Relaxed structures: P213 FeSi(110) on I-42d AgGaTe2(110)

2 cells of FeSi(110) on 1 of AgGaTe2(110), with [1-1-1] along [1-11]; the film is strained by +1.6% and −3.0% in the plane and +0.5% along its normal. The learned potential PET-MAD placed the film on the substrate, for up to three pairs of terminations. DFT then relaxed up to 6 Å on each side of the interface, with the rest of the substrate held and the rest of the film rigid, and the same atoms of each slab alone.

The interface (10 Ag, 64 Fe, 10 Ga, 64 Si and 20 Te atoms), relaxed in r2SCAN+rVV10:
168
Lattice="7.5084 0 0 -2.1894 7.1821 0 0 0 60.48" pbc="T T F"
Te -1.161 6.201 7.086
Te 3.776 2.854 7.697
Ga 6.065 3.987 8.233
Ag 3.167 0.155 8.309
Ag -1.96 6.928 9.641
Te 0.125 2.63 9.807
Ga 2.579 3.597 9.899
Te 2.801 6.217 10.007
Te 3.825 2.63 12.031
Ga 3.754 0 12.11
Ag -1.095 3.591 12.11
Te -0.93 6.348 12.19
Ga 0 0 14.345
Ag 2.659 3.591 14.345
Te 2.824 6.348 14.266
Te 0.07 2.63 14.424
Te -1.024 6.221 16.5
Ag 3.754 0 16.579
Ga -1.095 3.591 16.579
Te 3.919 2.757 16.658
Te 0.165 2.757 18.734
Ag 0 0 18.813
Ga 2.659 3.591 18.813
Te 2.73 6.221 18.892
Ga 3.754 0 21.048
Te 3.825 2.63 20.968
Ag -1.095 3.591 21.048
Te -0.93 6.348 21.127
Te 2.824 6.418 23.216
Ga 0.026 0.025 23.274
Te 0.195 2.641 23.274
Ag 2.797 3.664 23.324
Ga 6.335 3.5 25.304
Ag 3.531 0.133 25.409
Te -1.166 6.178 25.477
Te 3.872 2.844 25.73
Te 0.269 2.869 27.507
Te 3.064 6.366 27.666
Ag 1.692 0.515 27.959
Ga 4.259 4.005 28.249
Si 4.159 1.475 29.013
Si -0.636 5.138 29.008
Fe 6.021 2.873 29.439
Fe 1.224 6.432 29.495
Si 6.686 0.704 29.577
Si 1.808 4.293 29.615
Fe 0.943 2.265 30.199
Fe 3.608 5.88 30.228
Fe 3.536 3.166 30.37
Fe -1.307 6.744 30.413
Si 2.58 0.962 31.011
Si 5.244 4.576 31.023
Fe 4.838 0.984 31.096
Fe -0.018 4.539 31.094
Si 6.731 2.449 31.642
Si 1.889 6.052 31.659
Si 1.799 3.314 32.045
Si 4.467 6.918 32.046
Fe 0.949 1.085 32.64
Si 4.234 2.533 32.625
Fe 3.601 4.668 32.634
Si -0.622 6.119 32.616
Fe 3.426 0.489 33.323
Fe 6.083 4.077 33.325
Fe 5.969 1.388 33.486
Fe 1.117 4.976 33.482
Si 0.171 2.762 34.184
Fe 2.4 2.772 34.181
Si 2.831 6.355 34.184
Fe 5.059 6.362 34.181
Si 1.664 0.653 34.755
Si 4.323 4.244 34.755
Si 4.214 1.542 35.164
Si -0.635 5.133 35.164
Si 6.668 0.734 35.736
Fe 6.027 2.866 35.746
Si 1.819 4.325 35.736
Fe 1.178 6.457 35.746
Fe 1.006 2.282 36.446
Fe 3.666 5.873 36.446
Fe 3.544 3.181 36.6
Fe -1.305 6.772 36.6
Si 2.599 0.958 37.309
Fe 4.826 0.977 37.299
Si 5.258 4.549 37.309
Fe -0.023 4.568 37.299
Si 6.748 2.449 37.882
Si 1.899 6.04 37.882
Si 1.79 3.338 38.291
Si 4.449 6.929 38.291
Fe 0.943 1.07 38.873
Si 4.244 2.529 38.862
Fe 3.602 4.661 38.873
Si -0.605 6.12 38.862
Fe 3.431 0.487 39.573
Fe 6.09 4.078 39.573
Fe 5.968 1.385 39.727
Fe 1.12 4.976 39.727
Si 0.174 2.754 40.436
Fe 2.401 2.772 40.426
Si 2.834 6.345 40.436
Fe 5.061 6.363 40.426
Si 1.664 0.653 41.009
Si 4.323 4.244 41.009
Si 4.214 1.542 41.418
Si -0.635 5.133 41.418
Si 6.668 0.734 41.989
Fe 6.027 2.866 42
Si 1.819 4.325 41.989
Fe 1.178 6.457 42
Fe 1.006 2.282 42.699
Fe 3.666 5.873 42.699
Fe 3.544 3.181 42.854
Fe -1.305 6.772 42.854
Si 2.599 0.958 43.563
Fe 4.826 0.977 43.553
Si 5.258 4.549 43.563
Fe -0.023 4.568 43.553
Si 6.748 2.449 44.135
Si 1.899 6.04 44.135
Si 1.79 3.338 44.545
Si 4.449 6.929 44.545
Fe 0.943 1.07 45.126
Si 4.244 2.529 45.116
Fe 3.602 4.661 45.126
Si -0.605 6.12 45.116
Fe 3.431 0.487 45.826
Fe 6.09 4.078 45.826
Fe 5.968 1.385 45.981
Fe 1.12 4.976 45.981
Si 0.174 2.754 46.689
Fe 2.401 2.772 46.68
Si 2.834 6.345 46.689
Fe 5.061 6.363 46.68
Si 1.664 0.653 47.262
Si 4.323 4.244 47.262
Si 4.214 1.542 47.671
Si -0.635 5.133 47.671
Si 6.665 0.735 48.235
Fe 6.024 2.872 48.247
Si 1.816 4.326 48.235
Fe 1.175 6.463 48.247
Fe 0.991 2.288 48.925
Fe 3.651 5.879 48.925
Fe 3.544 3.175 49.093
Fe -1.305 6.767 49.093
Si 2.605 0.959 49.796
Fe 4.833 0.99 49.8
Fe -0.016 4.581 49.8
Si 5.264 4.55 49.796
Si 6.716 2.46 50.386
Si 1.867 6.051 50.386
Si 1.803 3.321 50.751
Si 4.462 6.912 50.751
Fe 0.91 1.081 51.282
Fe 3.57 4.673 51.282
Si 4.285 2.523 51.472
Si -0.564 6.114 51.472
Fe 3.374 0.492 52.02
Fe 6.034 4.084 52.02
Fe 6.014 1.321 52.208
Fe 1.165 4.912 52.208
Si 0.203 2.825 52.833
Fe 2.452 2.766 52.845
Si 2.863 6.416 52.833
Fe 5.112 6.357 52.845
Si 1.514 0.671 53.423
Si 4.173 4.262 53.423

The strained slab of P213 FeSi(110) alone (64 Fe and 64 Si atoms), relaxed in r2SCAN+rVV10:
128
Lattice="7.5084 0 0 -2.1894 7.1821 0 0 0 38.4" pbc="T T F"
Si 4.358 1.31 6.941
Si -0.491 4.901 6.941
Si 6.747 0.775 7.543
Si 1.899 4.366 7.543
Fe 5.995 2.9 7.562
Fe 1.146 6.491 7.562
Fe 0.943 2.321 8.192
Fe 3.603 5.912 8.193
Fe 3.595 3.136 8.368
Fe -1.253 6.727 8.368
Si 2.605 1.036 8.947
Si 5.265 4.627 8.947
Fe 4.848 0.962 9.136
Fe -0.001 4.553 9.136
Si 6.727 2.46 9.655
Si 1.878 6.051 9.655
Si 1.81 3.332 10.013
Si 4.47 6.923 10.013
Fe 0.954 1.084 10.603
Si 4.234 2.538 10.61
Fe 3.614 4.675 10.603
Si -0.615 6.129 10.61
Fe 3.423 0.494 11.319
Fe 6.082 4.085 11.319
Fe 5.977 1.384 11.49
Fe 1.128 4.976 11.49
Si 0.178 2.769 12.168
Fe 2.406 2.774 12.169
Si 2.837 6.361 12.168
Fe 5.065 6.365 12.169
Si 1.666 0.656 12.743
Si 4.325 4.247 12.743
Si 4.216 1.545 13.152
Si -0.633 5.136 13.152
Si 6.67 0.736 13.723
Fe 6.029 2.868 13.734
Si 1.821 4.328 13.723
Fe 1.18 6.459 13.734
Fe 1.008 2.285 14.434
Fe 3.668 5.876 14.434
Fe 3.546 3.184 14.588
Fe -1.303 6.775 14.588
Si 2.601 0.961 15.297
Fe 4.828 0.979 15.287
Fe -0.021 4.57 15.287
Si 5.26 4.552 15.297
Si 6.75 2.451 15.869
Si 1.901 6.043 15.869
Si 1.792 3.341 16.279
Si 4.451 6.932 16.279
Fe 0.945 1.073 16.86
Si 4.246 2.532 16.85
Fe 3.604 4.664 16.86
Si -0.603 6.123 16.85
Fe 3.433 0.49 17.56
Fe 6.092 4.081 17.56
Fe 5.97 1.388 17.715
Fe 1.122 4.979 17.715
Si 0.176 2.756 18.424
Fe 2.403 2.775 18.414
Si 2.836 6.347 18.424
Fe 5.063 6.366 18.414
Si 1.666 0.656 18.996
Si 4.325 4.247 18.996
Si 4.216 1.545 19.405
Si -0.633 5.136 19.405
Si 6.67 0.736 19.977
Fe 6.029 2.868 19.987
Si 1.821 4.328 19.977
Fe 1.18 6.459 19.987
Fe 1.008 2.285 20.687
Fe 3.668 5.876 20.687
Fe 3.546 3.184 20.841
Fe -1.303 6.775 20.841
Fe 4.828 0.979 21.541
Fe -0.021 4.57 21.541
Si 2.601 0.961 21.55
Si 5.26 4.552 21.55
Si 6.75 2.451 22.123
Si 1.901 6.043 22.123
Si 1.792 3.341 22.532
Si 4.451 6.932 22.532
Fe 0.945 1.073 23.114
Si 4.246 2.532 23.104
Fe 3.604 4.664 23.114
Si -0.603 6.123 23.104
Fe 3.433 0.49 23.814
Fe 6.092 4.081 23.814
Fe 5.97 1.388 23.968
Fe 1.122 4.979 23.968
Si 0.176 2.756 24.677
Fe 2.403 2.775 24.668
Si 2.836 6.347 24.677
Fe 5.063 6.366 24.668
Si 1.666 0.656 25.25
Si 4.325 4.247 25.25
Si 4.216 1.545 25.659
Si -0.633 5.136 25.659
Si 6.667 0.738 26.222
Fe 6.026 2.874 26.235
Si 1.818 4.329 26.222
Fe 1.177 6.466 26.235
Fe 0.993 2.291 26.913
Fe 3.652 5.882 26.913
Fe 3.546 3.178 27.081
Fe -1.303 6.769 27.081
Si 2.607 0.962 27.784
Fe 4.835 0.993 27.788
Fe -0.014 4.584 27.788
Si 5.267 4.553 27.784
Si 6.718 2.463 28.374
Si 1.869 6.054 28.374
Si 1.805 3.323 28.738
Si 4.464 6.915 28.738
Fe 0.912 1.084 29.27
Fe 3.572 4.675 29.27
Si 4.287 2.526 29.46
Si -0.562 6.117 29.46
Fe 3.376 0.495 30.008
Fe 6.036 4.086 30.008
Fe 6.016 1.324 30.195
Fe 1.167 4.915 30.195
Si 0.205 2.828 30.821
Fe 2.454 2.769 30.832
Si 2.865 6.419 30.821
Fe 5.114 6.36 30.832
Si 1.516 0.674 31.41
Si 4.175 4.265 31.41
